Relaxed crystal structures

Zr3ON (C2/m), relaxed in r2SCAN:
{"group": "C2/m", "cell": {"a": 5.625, "b": 9.78, "c": 5.626, "beta": 110.92}, "sites": [["Zr", "4i", 0.2427, 0, 0.2479], ["Zr", "8j", 0.2532, 0.3301, 0.2425], ["N", "4g", 0, 0.1639, 0], ["O", "2b", 0, 0.5, 0], ["O", "2c", 0, 0, 0.5]]}

Zr4CuO2 (Cmcm), relaxed in PBEsol:
{"group": "Cmcm", "cell": {"a": 3.374, "b": 10.883, "c": 11.273}, "sites": [["Zr", "4a", 0, 0, 0], ["Zr", "4c", 0, 0.4328, 0.25], ["Zr", "8f", 0, 0.2612, 0.6072], ["Cu", "4c", 0, 0.1185, 0.25], ["O", "8f", 0, 0.3746, 0.0631]]}
